Relaxed structures from a DFT study of the reaction Si-CH3 + H2 → Si-H + CH4 of one molecule with one Si-CH3 bond in organosilicate glass (SiCOH) with one methyl group to each Si (modelled as Si22C22O33H66)

They can include metastable forms, forms that only their symmetry keeps from distorting, and reference structures, such as a clean host or a free molecule. Many lattices were held, and may come from another functional. Learned potentials proposed many of the starting structures, and made any amorphous part.

A cell of the film after the reaction, with the volatile product taken out (21 C, 64 H, 33 O and 22 Si atoms), relaxed in r2SCAN+rVV10:
140
Lattice="11.0894 -0.0019 -0.0105 -0.0254 12.0279 0.3979 -0.02 0.3939 12.4046" pbc="T T T"
Si 4.671 3.456 0.2
H 0.88 1.702 0.269
C 5.775 1.987 0.283
C 0.745 2.787 0.334
O 1.308 7.06 0.333
H 10.781 2.971 0.547
O 5.499 4.785 0.663
O 6.099 7.306 1.028
O 3.411 3.269 1.214
Si 6.28 8.936 1.161
H 6.148 1.847 1.302
O 3.629 6.519 1.356
H 3.892 9.437 1.451
Si 1.852 3.44 1.646
Si 5.18 6.091 1.587
Si 2.041 6.524 1.689
H 9.079 2.427 1.975
H 9.531 4.143 2.01
O 1.543 5.005 1.99
H 9.96 7.047 1.999
O 7.648 9.202 2.022
C 4.8 9.639 2.032
H 10.511 11.927 2.143
H 7.838 3.665 2.217
H 4.889 10.723 2.155
H 8.411 6.241 2.263
H 0.782 10.81 2.258
C 8.873 3.391 2.455
H 0.871 0.333 2.724
C 9.166 6.878 2.73
C 0.192 11.536 2.828
H 1.866 8.657 2.902
O 1.631 2.613 3.025
H 4.666 9.202 3.029
H 7.205 12.046 2.975
C 1.689 7.602 3.135
Si 8.443 8.485 3.246
C 5.458 5.712 3.368
H 0.661 7.51 3.494
H 6.495 5.459 3.611
H 9.59 6.332 3.575
H 5.912 0.436 3.693
H 4.831 4.859 3.655
O 9.643 9.446 3.729
H 5.177 6.563 3.998
H 2.358 7.339 3.964
C 6.82 11.899 3.99
H 6.581 10.837 4.096
Si 9.118 3.257 4.277
Si 10.48 10.727 4.263
O 7.368 8.283 4.462
Si 1.187 2.787 4.582
O 10.691 3.095 4.648
O 8.261 2.009 4.841
Si 8.06 0.403 4.868
H 2.045 5.076 4.882
O 8.557 4.587 5.021
O 9.488 11.748 5.039
O 1.48 1.354 5.297
O 0.499 10.19 5.332
H 3.237 3.864 5.381
C 2.171 4.118 5.397
H 10.403 7.186 5.61
H 3.772 0.405 5.816
H 0.111 5.648 5.986
Si 7.301 8.088 6.075
C 10.415 6.334 6.3
H 4.872 7.941 6.313
Si 2.455 0.691 6.41
H 1.885 4.243 6.447
Si 8.792 5.459 6.371
H 1.715 7.8 6.371
H 5.422 9.631 6.404
O 7.565 6.531 6.468
C 5.653 8.602 6.701
O 8.496 9 6.699
O 7.451 12.03 6.725
Si 0.887 10.055 6.904
C 1.893 8.532 7.163
H 2.959 8.776 7.172
H 10.693 6.709 7.289
O 1.756 11.354 7.36
O 2.684 1.716 7.648
O 8.723 4.458 7.649
H 5.621 8.55 7.795
O 10.633 10.04 7.811
H 3.255 6.012 7.953
H 4.62 4.899 8.109
H 1.638 8.065 8.118
Si 9.157 9.463 8.099
O 8.989 1.105 8.195
Si 7.749 12.091 8.317
H 5.865 1.506 8.406
C 3.978 5.592 8.662
C 6.234 0.552 8.799
O 8.238 10.603 8.792
O 0.371 1.713 8.87
H 4.606 6.411 9.025
H 5.421 11.834 9.049
Si 1.947 2.01 9.076
O 9.208 8.197 9.093
Si 8.85 4.524 9.272
Si 9.937 1.632 9.406
O 2.131 3.586 9.428
O 9.905 5.709 9.644
H 6.793 5.79 9.676
H 3.324 8.543 9.712
O 9.447 3.123 9.827
H 6.497 4.053 9.788
H 6.393 0.664 9.876
Si 3.09 4.747 10.036
C 7.211 4.845 10.037
Si 9.935 7.241 10.183
O 0.408 7.698 10.281
C 2.699 0.915 10.357
H 3.783 1.067 10.391
H 2.492 11.896 10.487
C 3.083 8.518 10.779
C 9.827 0.498 10.858
O 2.173 5.801 10.872
H 10.142 11.521 10.986
O 4.119 4.04 11.081
H 7.278 4.905 11.128
H 2.812 9.534 11.087
H 8.799 0.411 11.226
Si 1.721 7.34 11.165
H 3.985 8.228 11.329
H 7.298 9.69 11.325
H 5.565 10.058 11.304
H 2.299 1.088 11.359
H 10.445 0.857 11.686
H 8.014 7.206 11.721
H 0.935 3.619 11.759
C 9.094 7.354 11.805
C 6.476 10.117 11.908
H 6.619 2.503 12.024
H 6.698 11.18 12.059
H 9.268 8.319 12.291
H 5.221 1.471 12.396
H 9.486 6.574 12.464

A cell of the film after the gas was taken out (22 C, 66 H, 33 O and 22 Si atoms), relaxed in r2SCAN+rVV10:
143
Lattice="11.0894 -0.0019 -0.0105 -0.0254 12.0279 0.3979 -0.02 0.3939 12.4046" pbc="T T T"
H 0.925 1.795 0.226
C 5.801 2.07 0.171
C 0.762 2.87 0.345
O 1.303 7.117 0.288
H 10.807 3.012 0.621
O 5.53 4.871 0.569
O 6.135 7.39 0.951
O 3.453 3.348 1.135
Si 6.332 9.017 1.083
H 6.169 1.907 1.188
O 3.659 6.611 1.249
H 3.954 9.527 1.44
Si 5.206 6.175 1.494
Si 1.912 3.52 1.623
Si 2.08 6.606 1.63
H 10.643 0.051 1.7
H 8.946 2.52 1.869
H 9.389 4.237 1.852
H 10.046 7.149 1.879
O 7.722 9.273 1.91
O 1.61 5.086 1.969
C 4.878 9.73 1.994
H 4.973 10.815 2.109
H 7.714 3.755 2.156
H 8.509 6.333 2.191
H 0.854 10.918 2.188
C 8.761 3.49 2.345
C 9.271 6.981 2.631
H 0.986 0.419 2.691
H 1.982 8.749 2.826
C 0.285 11.648 2.774
H 7.436 12.068 2.853
O 1.747 2.698 3.015
H 4.774 9.296 2.996
C 1.768 7.704 3.071
Si 8.523 8.578 3.144
C 5.468 5.79 3.277
H 6.085 0.59 3.434
H 0.74 7.653 3.438
H 6.505 5.55 3.529
H 9.72 6.449 3.473
H 4.847 4.93 3.558
O 9.693 9.574 3.631
C 6.963 12.001 3.839
H 5.171 6.637 3.906
H 2.433 7.425 3.897
H 6.656 10.96 3.98
Si 9.104 3.388 4.154
Si 10.55 10.829 4.191
O 10.697 3.293 4.443
O 7.444 8.354 4.351
Si 1.177 2.915 4.529
Si 8.139 0.505 4.776
O 8.328 2.112 4.771
H 2.079 5.185 4.849
O 8.529 4.706 4.91
H 3.836 11.931 4.95
O 9.573 11.85 4.987
H 4.452 1.48 5.099
O 1.347 1.496 5.303
O 0.556 10.259 5.255
C 4.02 0.531 5.436
H 3.204 3.952 5.439
C 2.146 4.234 5.387
H 10.361 7.352 5.561
H 0.082 5.791 5.763
Si 7.326 8.192 5.964
H 4.887 8.07 6.135
C 10.407 6.446 6.176
H 5.452 9.755 6.182
Si 2.429 0.818 6.317
Si 8.786 5.567 6.264
H 1.743 7.892 6.328
H 1.801 4.383 6.415
O 7.56 6.639 6.393
C 5.664 8.736 6.524
H 4.742 12.075 6.471
O 8.512 9.102 6.609
O 7.483 12.124 6.613
Si 0.922 10.15 6.836
C 1.921 8.626 7.118
H 2.989 8.861 7.132
H 10.738 6.739 7.177
O 1.78 11.457 7.282
O 8.737 4.553 7.533
O 2.693 1.814 7.581
H 5.597 8.723 7.618
O 10.654 10.136 7.724
H 3.259 6.143 7.896
H 4.603 4.999 8.022
Si 9.176 9.564 8.008
O 9.002 1.213 8.092
H 1.656 8.164 8.073
Si 7.77 12.193 8.209
H 5.845 1.573 8.262
C 3.978 5.695 8.591
C 6.254 0.651 8.692
O 8.257 10.708 8.695
O 0.377 1.803 8.804
Si 1.953 2.108 9.004
H 4.625 6.494 8.969
O 9.224 8.304 9.008
H 5.457 11.905 9.01
Si 8.855 4.627 9.157
Si 9.936 1.736 9.317
O 2.125 3.686 9.358
O 9.911 5.81 9.53
H 6.491 4.176 9.635
H 6.81 5.912 9.57
O 9.447 3.229 9.726
H 3.278 8.691 9.675
H 6.439 0.826 9.757
C 7.212 4.952 9.912
Si 3.09 4.843 9.961
Si 9.93 7.332 10.097
O 0.4 7.788 10.237
C 2.711 1.028 10.293
H 3.792 1.196 10.331
H 2.516 12.005 10.431
C 3.065 8.622 10.745
C 9.793 0.617 10.778
O 2.175 5.894 10.805
H 10.075 11.626 10.916
O 4.126 4.133 10.997
H 7.268 4.983 11.005
H 8.764 0.568 11.149
Si 1.715 7.425 11.116
H 2.794 9.623 11.098
H 7.319 9.781 11.237
H 5.578 10.113 11.232
H 2.304 1.208 11.292
H 3.981 8.318 11.263
H 10.424 0.966 11.601
H 7.972 7.283 11.584
C 9.05 7.422 11.699
H 0.89 3.749 11.779
C 6.495 10.196 11.825
H 6.649 2.592 11.919
H 6.698 11.265 11.964
H 9.215 8.379 12.204
H 5.243 1.562 12.264
H 9.417 6.631 12.359
Si 4.679 3.936 12.511

A cell of the film with the gas or its products, at a minimum along the reaction's path (22 C, 68 H, 33 O and 22 Si atoms), relaxed in r2SCAN+rVV10:
145
Lattice="11.7805 -0.0868 0.4694 -0.0951 12.0112 -0.5051 0.4679 -0.5009 11.1745" pbc="T T T"
O 1.17 5.541 -0.144
O 0.881 10.783 0.263
C 10.458 0.206 0.525
H 10.922 1.197 0.495
Si 2.599 5.679 0.632
Si 2.466 10.825 0.634
H 2.827 1.246 0.942
H 5.517 8.866 0.89
O 2.816 7.239 1.011
H 7.816 7.999 0.978
H 7.188 11.879 1.054
O 7.257 2.693 1.178
H 10.257 3.602 1.158
H 9.316 5.094 1.207
C 8.84 8.318 1.19
H 10.105 0.028 1.546
H 4.238 0.474 1.639
H 8.795 9.335 1.594
C 3.144 0.479 1.654
C 9.615 4.22 1.795
H 5.656 7.337 1.767
C 5.265 8.36 1.827
O 2.734 9.752 1.824
H 2.537 3.573 1.94
H 9.249 7.66 1.96
H 0.812 1.576 2.082
C 2.691 4.635 2.15
Si 3.433 8.3 2.095
H 6.396 10.92 2.331
Si 8.133 3.304 2.416
H 6.002 0.585 2.527
C 6.856 -0.097 2.566
H 10.231 4.583 2.626
H 3.699 4.735 2.573
H 5.789 8.865 2.644
H 2.816 0.767 2.656
C 0.163 2.091 2.792
H 0.42 3.153 2.795
H 10.913 1.912 2.913
H 1.974 4.94 2.918
H 6.746 5.288 2.868
H 11.172 9.073 2.941
O 8.617 2.015 3.309
C 7.031 4.393 3.433
O 9.24 11.536 3.385
H 6.117 3.862 3.719
Si 8.077 0.552 3.766
C 3.023 7.792 3.825
H 9.82 8.46 3.917
C 10.701 9.105 3.93
H 1.942 7.689 3.964
H 3.492 6.837 4.082
H 3.381 11.189 4.184
H 7.522 4.715 4.358
Si 10.293 10.829 4.416
O 11.666 11.696 4.434
Si 0.257 1.383 4.478
H 3.384 8.539 4.542
H 4.645 0.498 4.565
H 11.406 8.69 4.657
H 0.314 5.076 4.823
H 7.521 8.927 4.771
O 1.717 1.618 5.144
H 4.042 4.843 5.067
O 7.368 0.697 5.226
C 4.02 -0.064 5.265
H 1.398 9.899 5.304
H 6.588 10.32 5.334
H 4.587 11.44 5.469
H 1.521 4.151 5.735
C 0.915 5.063 5.74
H 1.587 5.926 5.709
C 7.154 9.445 5.667
O 10.884 1.994 5.847
O 9.617 10.878 5.907
H 5.324 5.622 6.012
C 4.416 5.014 6.081
Si 2.847 1.039 6.162
O 6.14 2.811 6.239
H 6.467 8.766 6.183
H 7.748 6.521 6.297
C 1.14 9.609 6.327
Si 7.165 1.6 6.544
H 1.446 8.57 6.472
H 3.66 5.584 6.628
Si 8.566 9.959 6.745
O 3.58 2.352 6.771
Si 4.788 3.422 6.92
H 11.831 9.564 6.893
O 8.563 2.188 7.064
Si 10.166 2.348 7.255
H 8.271 5.137 7.265
C 7.995 6.194 7.313
O 9.396 8.677 7.28
O 2.126 0.237 7.383
O 10.403 3.93 7.539
Si 1.92 10.759 7.536
O 10.834 6.521 7.642
O 6.489 0.678 7.696
Si 11.559 5.059 7.651
H 5.049 7.869 7.765
H 7.095 6.283 7.927
O 3.427 10.263 7.917
Si 9.392 7.207 7.973
O 8.05 10.817 8.033
H 10.667 0.268 8.453
O 5.045 3.671 8.503
H 1.469 7.818 8.456
C 10.794 1.338 8.647
O 0.547 4.923 8.607
H 2.902 6.811 8.748
C 5.338 8.282 8.737
H 11.861 1.521 8.819
H 6.427 8.39 8.755
H 7.78 3.795 8.941
O 1.033 10.875 8.888
Si 6.995 -0.148 9.001
Si 4.519 9.906 9.067
O 5.625 11.1 9.11
H 2.216 2.781 9.205
C 2.009 7.243 9.214
H 5.07 7.545 9.501
H 3.119 1.301 9.551
H 10.254 1.577 9.567
O 9.292 7.423 9.583
C 2.922 2.318 9.902
Si 0.916 5.912 9.858
Si 4.482 3.297 9.986
C 8.06 3.729 9.994
H 2.334 7.927 9.999
O 7.62 0.86 10.099
H 9.152 3.696 10.052
H 7.953 9.497 10.332
H 7.729 4.657 10.479
O 11.214 9.008 10.503
O 3.795 9.857 10.512
Si 12.023 10.401 10.722
Si 7.253 2.29 10.812
O 5.632 2.458 10.774
O 4.243 4.714 10.77
Si 10.316 7.693 10.828
H 7.501 9.796 10.842
H 2.421 2.262 10.874
H 10.06 -0.289 11.029
O 11.321 6.419 10.955

A cell of the film with the gas or its products, at a minimum along the reaction's path (22 C, 68 H, 33 O and 22 Si atoms), relaxed in r2SCAN+rVV10:
145
Lattice="11.7805 -0.0868 0.4694 -0.0951 12.0112 -0.5051 0.4679 -0.5009 11.1745" pbc="T T T"
O 0.981 5.491 0.086
H 5.143 8.363 0.257
O 0.902 10.764 0.282
C 10.471 0.209 0.589
H 10.895 1.217 0.621
Si 2.496 10.783 0.624
Si 2.43 5.612 0.834
H 8.088 9.609 0.801
H 2.875 1.199 0.896
C 8.901 8.972 1.164
O 2.603 7.156 1.28
C 5.199 8.221 1.341
H 7.216 11.695 1.262
O 7.223 2.751 1.365
H 5.654 7.239 1.518
H 10.106 -0.035 1.593
C 3.188 0.44 1.616
H 4.282 0.437 1.617
H 10.13 3.904 1.569
H 9.085 5.319 1.721
H 8.447 8.12 1.676
H 5.871 8.979 1.749
O 2.78 9.726 1.823
H 9.478 9.545 1.89
H 2.461 3.458 2.084
Si 3.496 8.276 2.069
H 0.775 1.582 2.168
C 9.418 4.408 2.232
C 2.601 4.518 2.308
H 6.039 0.555 2.614
H 2.845 0.736 2.612
H 6.332 10.911 2.6
C 6.856 -0.159 2.75
Si 7.988 3.327 2.687
H 3.624 4.633 2.688
H 0.238 3.154 2.793
H 10.839 1.792 2.963
H 9.967 4.716 3.129
H 1.916 4.791 3.117
H 6.274 5.031 3.073
H 11.408 9.167 3.235
C 11.853 1.988 3.314
H 7.333 7.079 3.394
O 8.548 2.016 3.499
O 9.25 11.566 3.597
C 6.703 4.219 3.674
H 7.334 8.812 3.817
H 5.889 3.533 3.934
C 3.441 7.939 3.887
H 9.898 8.536 3.922
Si 8.052 0.536 3.956
H 3.938 6.996 4.137
C 10.771 9.16 4.128
C 7.252 7.797 4.21
H 2.4 7.866 4.223
H 3.391 11.375 4.198
H 4.604 0.724 4.549
H 3.923 8.736 4.465
Si 0.222 1.464 4.565
H 7.085 4.647 4.605
Si 10.326 10.877 4.617
H 6.288 7.674 4.707
H 8.056 7.62 4.925
H 11.335 8.687 4.938
O 11.78 -0.243 5.124
H 0.495 5.178 5.123
O 1.692 1.788 5.172
H 4.129 4.952 5.207
C 4.02 0.14 5.266
O 7.316 0.673 5.404
H 1.486 9.881 5.442
H 4.626 11.662 5.445
O 10.845 2.074 5.931
C 0.974 5.15 6.109
O 9.662 10.93 6.117
Si 2.823 1.197 6.182
H 1.584 4.243 6.16
C 4.503 5.105 6.224
H 5.435 5.674 6.166
H 1.633 6.02 6.177
H 7.364 9.859 6.185
O 6.117 2.799 6.449
C 1.313 9.617 6.49
H 0.233 9.516 6.641
Si 7.137 1.58 6.723
H 1.771 8.64 6.67
H 3.771 5.71 6.765
H 7.284 6.745 6.821
O 3.525 2.494 6.862
Si 8.579 10.091 6.986
Si 4.782 3.498 7.07
O 8.547 2.158 7.216
H 8.183 5.263 7.197
O 2.081 0.352 7.356
Si 10.143 2.405 7.354
O 9.263 8.693 7.392
H 5.736 8.595 7.483
O 10.302 4.001 7.597
C 7.847 6.224 7.599
Si 2.005 10.919 7.597
O 10.718 6.576 7.761
O 6.494 0.651 7.888
Si 11.441 5.12 7.863
O 3.556 10.59 7.984
Si 9.284 7.25 8.142
O 8.169 10.929 8.32
H 7.158 6.02 8.423
C 5.401 8.481 8.52
H 10.781 0.374 8.573
H 4.735 7.615 8.563
H 1.522 7.683 8.588
O 4.991 3.748 8.662
C 10.847 1.451 8.751
H 11.9 1.698 8.915
H 2.806 6.489 8.892
O 1.139 11.072 8.958
H 6.282 8.256 9.132
Si 4.586 10.023 9.106
Si 7.055 -0.07 9.232
H 7.876 3.909 9.156
H 2.218 2.744 9.306
O 12.005 4.872 9.377
C 2.005 7.074 9.359
O 5.731 11.147 9.401
H 3.17 1.291 9.622
H 10.296 1.675 9.669
O 9.267 7.498 9.747
C 2.927 2.287 10.003
Si 4.43 3.343 10.138
Si 0.772 5.926 10.106
H 2.459 7.746 10.09
C 8.099 3.848 10.224
O 7.647 1.009 10.265
H 9.187 3.791 10.334
O 11.32 9.094 10.317
O 3.788 9.764 10.489
H 7.768 4.786 10.687
Si 12.085 10.475 10.722
O 5.627 2.583 10.936
O 4.07 4.727 10.93
Si 10.35 7.917 10.895
H 2.405 2.176 10.959
Si 7.248 2.413 11
H 10.085 -0.28 11.079
O 11.29 6.63 11.238

A cell of the film after the reaction, with the volatile product taken out (21 C, 64 H, 33 O and 22 Si atoms), relaxed in r2SCAN+rVV10:
140
Lattice="11.7805 -0.0868 0.4694 -0.0951 12.0112 -0.5051 0.4679 -0.5009 11.1745" pbc="T T T"
O 1.038 5.574 0.077
O 0.875 10.759 0.319
C 10.474 0.241 0.612
H 10.925 1.238 0.623
Si 2.462 10.815 0.692
Si 2.507 5.702 0.78
H 7.921 9.392 0.836
H 2.786 1.237 0.942
H 5.442 8.895 0.902
H 10.207 3.56 1.186
O 2.727 7.255 1.177
C 8.806 8.854 1.189
H 7.247 11.73 1.177
O 7.157 2.839 1.343
H 9.359 5.104 1.33
H 10.114 0.023 1.623
H 4.227 0.501 1.619
C 3.134 0.489 1.658
H 5.623 7.339 1.717
H 8.459 7.971 1.736
C 5.24 8.359 1.835
C 9.636 4.194 1.874
H 9.333 9.505 1.887
O 2.733 9.784 1.917
H 2.531 3.566 2.045
H 0.739 1.436 2.168
Si 3.423 8.327 2.198
C 2.677 4.626 2.269
H 6.061 0.613 2.491
H 6.31 10.955 2.479
Si 8.136 3.349 2.552
H 5.815 8.837 2.634
C 6.858 -0.119 2.651
H 2.824 0.791 2.662
H 10.315 4.496 2.679
H 3.699 4.733 2.655
H 0.439 3.06 2.815
C 0.13 2.013 2.866
H 10.87 1.868 3.013
H 1.986 4.906 3.07
H 6.908 5.405 3.142
H 11.16 9.018 3.275
O 8.584 2.013 3.391
O 9.223 11.566 3.546
C 7.159 4.469 3.656
Si 8.045 0.558 3.875
H 6.226 3.989 3.965
C 3.068 7.863 3.952
H 1.99 7.772 4.125
H 9.656 8.526 4.08
H 3.534 6.907 4.212
C 10.579 9.104 4.2
H 3.408 11.245 4.247
H 4.633 0.577 4.556
Si 0.246 1.384 4.581
H 7.714 4.719 4.567
H 3.457 8.617 4.646
Si 10.235 10.863 4.617
O 11.627 11.701 4.631
H 11.156 8.644 5.008
H 0.536 5.1 5.125
O 1.727 1.639 5.189
H 4.047 4.9 5.161
C 4.056 0.012 5.294
O 7.315 0.719 5.323
H 1.344 9.93 5.44
H 4.669 11.539 5.469
O 10.909 2.059 5.946
H 5.442 5.603 6
C 1.011 5.097 6.113
C 4.496 5.072 6.144
O 9.539 10.98 6.099
Si 2.877 1.096 6.203
H 1.612 4.185 6.193
H 1.68 5.962 6.16
H 7.364 9.682 6.21
O 6.158 2.833 6.397
H 7.635 6.692 6.465
C 1.178 9.636 6.481
H 1.557 8.619 6.609
Si 7.162 1.599 6.663
H 3.825 5.722 6.711
O 3.576 2.428 6.813
Si 4.795 3.48 7.012
Si 8.551 10.065 7.004
H 11.877 9.526 7.125
O 8.577 2.161 7.162
Si 10.168 2.397 7.346
H 8.219 5.24 7.293
O 2.172 0.291 7.427
C 7.932 6.285 7.438
O 9.368 8.751 7.448
O 10.333 3.993 7.605
Si 1.976 10.837 7.626
O 10.775 6.577 7.746
H 5.764 8.43 7.695
O 6.511 0.672 7.828
Si 11.477 5.109 7.862
O 3.488 10.359 8.012
H 7.059 6.31 8.095
Si 9.343 7.264 8.112
O 8.079 10.896 8.319
H 10.741 0.358 8.586
O 4.984 3.742 8.604
H 1.431 7.753 8.567
C 5.468 8.435 8.75
C 10.836 1.435 8.756
H 2.774 6.623 8.847
H 11.895 1.653 8.924
H 4.863 7.543 8.935
O 1.113 11.024 8.986
H 7.732 3.886 9.071
Si 6.995 -0.055 9.198
Si 4.56 9.978 9.171
H 2.166 2.826 9.273
C 1.953 7.166 9.33
O 5.627 11.204 9.331
O 12.038 4.882 9.381
H 6.379 8.349 9.356
H 3.077 1.351 9.611
H 10.288 1.679 9.671
O 9.268 7.441 9.727
C 2.869 2.362 9.972
Si 4.407 3.369 10.081
C 8.011 3.847 10.127
Si 0.782 5.967 10.096
H 2.385 7.856 10.057
H 9.103 3.799 10.184
O 7.592 1.005 10.255
O 11.242 9.103 10.394
H 7.695 4.793 10.585
O 3.794 9.798 10.585
Si 12.054 10.467 10.761
H 2.355 2.289 10.937
O 5.569 2.572 10.894
O 4.107 4.778 10.853
Si 10.3 7.88 10.917
Si 7.191 2.427 10.963
H 10.082 -0.24 11.11
O 11.28 6.62 11.247

A cell of the film after the reaction, with the volatile product taken out (21 C, 64 H, 33 O and 22 Si atoms), relaxed in r2SCAN+rVV10:
140
Lattice="11.7805 -0.0868 0.4694 -0.0951 12.0112 -0.5051 0.4679 -0.5009 11.1745" pbc="T T T"
O 1.036 5.59 0.093
O 0.882 10.759 0.326
C 10.485 0.252 0.619
H 10.934 1.25 0.629
Si 2.471 10.821 0.693
Si 2.512 5.713 0.784
H 7.927 9.439 0.815
H 2.787 1.244 0.942
H 5.475 8.836 0.933
H 10.212 3.589 1.206
O 2.737 7.265 1.18
C 8.799 8.886 1.179
H 7.254 11.767 1.16
O 7.166 2.84 1.333
H 9.354 5.127 1.339
H 10.125 0.035 1.631
H 4.23 0.513 1.62
C 3.137 0.497 1.659
H 8.43 8.01 1.722
H 5.62 7.312 1.814
C 9.629 4.219 1.887
C 5.248 8.342 1.884
H 9.326 9.531 1.885
O 2.751 9.794 1.92
H 2.552 3.574 2.04
H 0.733 1.437 2.167
Si 3.423 8.331 2.213
C 2.693 4.634 2.268
H 6.057 0.62 2.49
Si 8.128 3.364 2.548
H 6.332 10.961 2.453
C 6.865 -0.102 2.637
H 3.718 4.743 2.647
H 2.824 0.797 2.662
H 10.297 4.525 2.7
H 5.812 8.845 2.675
H 0.459 3.067 2.812
C 0.138 2.023 2.869
H 10.874 1.892 3.025
H 2.006 4.905 3.076
H 6.868 5.407 3.102
H 11.202 9.054 3.264
O 8.582 2.035 3.396
O 9.226 11.587 3.54
C 7.128 4.483 3.632
Si 8.046 0.575 3.868
H 6.199 3.994 3.941
C 3.036 7.872 3.962
H 9.677 8.545 4.015
H 1.954 7.794 4.117
H 3.486 6.91 4.229
C 10.592 9.123 4.172
H 3.414 11.24 4.245
H 7.671 4.755 4.545
H 4.646 0.566 4.556
Si 0.257 1.396 4.584
Si 10.236 10.876 4.607
H 3.422 8.621 4.662
H 11.147 8.653 4.99
O 11.721 -0.295 5.143
H 0.525 5.075 5.141
O 1.743 1.637 5.187
H 4.06 4.904 5.15
C 4.065 0.004 5.293
O 7.308 0.728 5.313
H 1.342 9.925 5.447
H 4.676 11.527 5.468
O 10.931 2.083 5.95
H 5.435 5.621 6.012
C 1.004 5.09 6.127
C 4.494 5.077 6.14
O 9.535 10.977 6.088
Si 2.892 1.093 6.202
H 1.612 4.184 6.216
H 1.667 5.96 6.16
H 7.359 9.682 6.197
O 6.176 2.852 6.399
H 7.577 6.716 6.511
C 1.153 9.651 6.49
H 1.492 8.622 6.636
Si 7.168 1.606 6.656
H 3.807 5.715 6.703
O 3.596 2.424 6.809
Si 4.804 3.487 7.009
Si 8.545 10.064 6.992
H 11.851 9.583 7.121
O 8.591 2.148 7.153
H 8.225 5.25 7.264
O 2.188 0.29 7.429
Si 10.179 2.394 7.351
O 9.36 8.748 7.439
C 7.921 6.282 7.457
O 10.332 3.986 7.635
Si 1.98 10.839 7.629
O 10.767 6.574 7.75
H 5.809 8.44 7.715
O 6.508 0.682 7.819
Si 11.473 5.109 7.878
O 3.487 10.339 8.005
H 7.073 6.264 8.146
Si 9.338 7.267 8.115
O 8.074 10.899 8.306
H 10.754 0.338 8.562
O 4.986 3.754 8.601
H 1.433 7.765 8.58
C 10.842 1.412 8.75
C 5.478 8.433 8.758
H 11.9 1.633 8.928
H 2.771 6.63 8.861
H 4.862 7.542 8.91
O 1.129 11.036 8.996
H 7.759 3.887 9.062
Si 6.992 -0.051 9.186
Si 4.563 9.975 9.168
H 2.167 2.833 9.275
C 1.952 7.178 9.343
O 5.623 11.209 9.318
O 12.034 4.896 9.399
H 6.366 8.336 9.394
H 3.084 1.359 9.603
H 10.287 1.64 9.665
O 9.272 7.456 9.728
C 2.874 2.368 9.97
Si 4.409 3.38 10.078
C 8.024 3.849 10.121
Si 0.779 5.983 10.112
H 2.388 7.867 10.07
O 7.588 1.008 10.244
H 9.116 3.797 10.191
O 11.247 9.118 10.393
H 7.706 4.796 10.575
O 3.8 9.804 10.584
O 4.103 4.788 10.848
Si 12.064 10.477 10.768
H 2.364 2.289 10.936
O 5.575 2.587 10.89
Si 10.301 7.899 10.918
Si 7.196 2.432 10.954
H 10.093 -0.232 11.116
O 11.279 6.64 11.263
